Relaxed surfaces of SnMgK2O4 (Pca21)

Miller indices refer to the conventional cell with roughly a = 11.7 Å, b = 5.8 Å, c = 16.4 Å. A slab's termination, or an adsorbate's site, needn't be the most stable one. Unless it was free, the lattice is the bulk crystal's, which may come from another functional.

A (100) slab (16 K, 8 Mg, 32 O and 8 Sn atoms), relaxed in RPBE with the first 34 atoms held:
64
Lattice="5.9549 0 0 0 16.7582 0 0 0 27.8447" pbc="T T F"
Sn 3.054 7.298 10.779
Mg 0.07 9.479 11.138
K 3.145 11.489 11.143
Sn 3.054 15.677 11.096
K 0.146 13.658 11.178
O 4.631 -0.001 11.658
O 1.678 8.414 11.69
O 0.536 2.697 11.85
O 3.599 5.761 11.921
O 2.225 14.992 12.772
O 5.217 10.086 12.874
O 4.766 13.205 13.677
Sn 0.148 3.172 13.75
Mg 3.129 5.196 13.791
K 0.051 7.376 13.843
O 1.79 11.884 13.751
K 3.092 0.981 13.879
K 2.863 9.361 13.965
K 5.904 15.755 14.002
O 4.165 3.505 14.094
Sn 5.807 11.552 14.095
Mg 2.826 13.576 14.054
O 1.188 4.826 14.168
O 0.738 1.707 14.971
O 3.729 6.613 15.073
O 2.356 14.14 15.923
O 5.419 11.076 15.995
O 4.277 0.035 16.155
O 1.324 8.378 16.186
Mg 5.885 1.099 16.707
K 2.81 3.109 16.701
K 5.808 5.279 16.667
Sn 2.901 7.298 16.749
Sn 2.901 15.677 17.066
Sn 5.897 3.198 7.756
K 2.952 0.665 7.995
O 1.923 3.413 8.01
O 4.941 4.956 8.044
K 0.001 7.637 8.077
Mg 3.009 4.991 8.247
O 5.158 1.893 9.06
O 2.218 6.509 9.113
O 3.553 14.154 9.976
O 0.541 11.128 10.209
O 1.821 0.264 10.274
O 4.728 8.219 10.268
Mg 0.086 1.063 10.732
K 0.156 5.309 10.879
K 3.175 2.785 11.035
K 2.78 11.164 16.81
K 5.799 13.688 16.966
Mg 5.869 9.442 17.113
O 5.414 2.749 17.636
O 4.133 8.643 17.571
O 1.227 16.599 17.576
O 2.402 5.775 17.869
O 3.737 14.888 18.731
O 0.797 10.272 18.785
Mg 2.946 13.37 19.598
K 3.003 9.044 19.85
O 4.032 11.792 19.834
O 1.014 13.336 19.801
K 5.954 16.016 19.768
Sn 0.057 11.577 20.089

A (100) slab (16 K, 8 Mg, 32 O and 8 Sn atoms), relaxed in RPBE with the first 44 atoms held:
64
Lattice="5.9549 0 0 0 16.7582 0 0 0 27.8447" pbc="T T F"
Sn 5.897 3.198 6.506
K 2.952 0.665 6.745
O 1.923 3.413 6.76
O 4.941 4.956 6.794
K 0.001 7.637 6.827
Mg 3.009 4.991 6.997
O 5.158 1.893 7.81
O 2.218 6.509 7.863
O 3.553 14.154 8.726
O 1.821 0.264 9.024
O 4.728 8.219 9.018
O 0.541 11.128 8.959
Mg 0.086 1.063 9.482
Sn 3.054 7.298 9.529
K 0.156 5.309 9.629
K 3.175 2.785 9.785
Sn 3.054 15.677 9.846
Mg 0.07 9.479 9.888
K 3.145 11.489 9.893
K 0.146 13.658 9.928
O 4.631 -0.001 10.408
O 1.678 8.414 10.44
O 0.536 2.697 10.6
O 3.599 5.761 10.671
O 2.225 14.992 11.522
O 5.217 10.086 11.624
O 4.766 13.205 12.427
Sn 0.148 3.172 12.5
Mg 3.129 5.196 12.541
O 1.79 11.884 12.501
K 3.092 0.981 12.629
K 0.051 7.376 12.593
K 2.863 9.361 12.715
O 4.165 3.505 12.844
Sn 5.807 11.552 12.845
Mg 2.826 13.576 12.804
K 5.904 15.755 12.752
O 1.188 4.826 12.918
O 0.738 1.707 13.721
O 3.729 6.613 13.823
O 5.419 11.076 14.745
O 2.356 14.14 14.673
O 4.277 0.035 14.905
O 1.324 8.378 14.936
Mg 5.856 1.168 15.4
Sn 2.866 7.221 15.49
K 2.738 11.166 15.531
K 2.882 3.206 15.631
K 5.782 13.921 15.749
Mg 5.816 9.385 15.806
Sn 2.85 15.735 15.793
O 4.108 8.581 16.309
O 1.176 16.639 16.291
K 5.778 5.16 16.405
O 5.334 2.499 16.747
O 2.467 5.804 16.789
O 3.701 14.998 17.483
O 0.718 10.079 17.592
K 5.461 0.273 18.304
Mg 2.946 13.455 18.313
O 1.025 13.236 18.44
K 2.92 8.818 18.538
Sn 5.945 11.569 18.635
O 3.983 11.822 18.567

A (100) slab with H added as an adsorbate (1 H, 16 K, 8 Mg, 32 O and 8 Sn atoms), relaxed in RPBE with the first 44 atoms held:
65
Lattice="5.9549 0 0 0 16.7582 0 0 0 27.8447" pbc="T T F"
Sn 5.897 3.198 6.506
K 2.952 0.665 6.745
O 1.923 3.413 6.76
O 4.941 4.956 6.794
K 0.001 7.637 6.827
Mg 3.009 4.991 6.997
O 5.158 1.893 7.81
O 2.218 6.509 7.863
O 3.553 14.154 8.726
O 1.821 0.264 9.024
O 4.728 8.219 9.018
O 0.541 11.128 8.959
Mg 0.086 1.063 9.482
Sn 3.054 7.298 9.529
K 0.156 5.309 9.629
K 3.175 2.785 9.785
Sn 3.054 15.677 9.846
Mg 0.07 9.479 9.888
K 3.145 11.489 9.893
K 0.146 13.658 9.928
O 4.631 -0.001 10.408
O 1.678 8.414 10.44
O 0.536 2.697 10.6
O 3.599 5.761 10.671
O 2.225 14.992 11.522
O 5.217 10.086 11.624
O 4.766 13.205 12.427
Sn 0.148 3.172 12.5
Mg 3.129 5.196 12.541
O 1.79 11.884 12.501
K 3.092 0.981 12.629
K 0.051 7.376 12.593
K 2.863 9.361 12.715
O 4.165 3.505 12.844
Sn 5.807 11.552 12.845
Mg 2.826 13.576 12.804
K 5.904 15.755 12.752
O 1.188 4.826 12.918
O 0.738 1.707 13.721
O 3.729 6.613 13.823
O 5.419 11.076 14.745
O 2.356 14.14 14.673
O 4.277 0.035 14.905
O 1.324 8.378 14.936
Mg 5.883 1.108 15.417
Sn 2.878 7.246 15.504
K 2.803 3.253 15.577
K 2.772 11.133 15.573
K 5.764 13.636 15.706
K 5.809 5.421 15.8
Sn 2.876 15.714 15.805
Mg 5.859 9.432 15.867
O 4.161 8.55 16.334
O 1.226 16.665 16.345
O 5.452 2.716 16.511
O 2.422 5.736 16.661
H 5.581 2.71 17.469
O 0.792 10.25 17.528
O 3.693 14.935 17.485
Mg 2.925 13.362 18.283
O 4.035 11.8 18.445
O 1.001 13.31 18.499
K 0.026 15.85 18.506
K 3.015 9.096 18.582
Sn 0.043 11.549 18.844

A (100) slab (16 K, 8 Mg, 32 O and 8 Sn atoms), relaxed in RPBE with the first 44 atoms held:
64
Lattice="5.9549 0 0 0 16.7582 0 0 0 27.8447" pbc="T T F"
Sn 5.897 3.198 6.506
K 2.952 0.665 6.745
O 1.923 3.413 6.76
O 4.941 4.956 6.794
K 0.001 7.637 6.827
Mg 3.009 4.991 6.997
O 5.158 1.893 7.81
O 2.218 6.509 7.863
O 3.553 14.154 8.726
O 1.821 0.264 9.024
O 4.728 8.219 9.018
O 0.541 11.128 8.959
Mg 0.086 1.063 9.482
Sn 3.054 7.298 9.529
K 0.156 5.309 9.629
K 3.175 2.785 9.785
Sn 3.054 15.677 9.846
Mg 0.07 9.479 9.888
K 3.145 11.489 9.893
K 0.146 13.658 9.928
O 4.631 -0.001 10.408
O 1.678 8.414 10.44
O 0.536 2.697 10.6
O 3.599 5.761 10.671
O 2.225 14.992 11.522
O 5.217 10.086 11.624
O 4.766 13.205 12.427
Sn 0.148 3.172 12.5
Mg 3.129 5.196 12.541
O 1.79 11.884 12.501
K 3.092 0.981 12.629
K 0.051 7.376 12.593
K 2.863 9.361 12.715
O 4.165 3.505 12.844
Sn 5.807 11.552 12.845
Mg 2.826 13.576 12.804
K 5.904 15.755 12.752
O 1.188 4.826 12.918
O 0.738 1.707 13.721
O 3.729 6.613 13.823
O 5.419 11.076 14.745
O 2.356 14.14 14.673
O 4.277 0.035 14.905
O 1.324 8.378 14.936
Mg 5.853 1.175 15.399
Sn 2.87 7.232 15.48
K 2.756 11.132 15.588
K 2.878 3.163 15.679
K 5.78 13.93 15.732
Mg 5.814 9.383 15.802
Sn 2.848 15.737 15.791
K 5.795 5.149 16.284
O 4.105 8.586 16.316
O 1.18 16.652 16.294
O 5.332 2.516 16.732
O 2.441 5.89 16.852
O 3.705 15.011 17.483
O 0.728 10.036 17.6
K 5.455 0.3 18.296
Mg 2.966 13.468 18.319
O 1.051 13.21 18.436
K 2.761 8.445 18.51
Sn 0.002 11.553 18.595
O 4.013 11.85 18.588
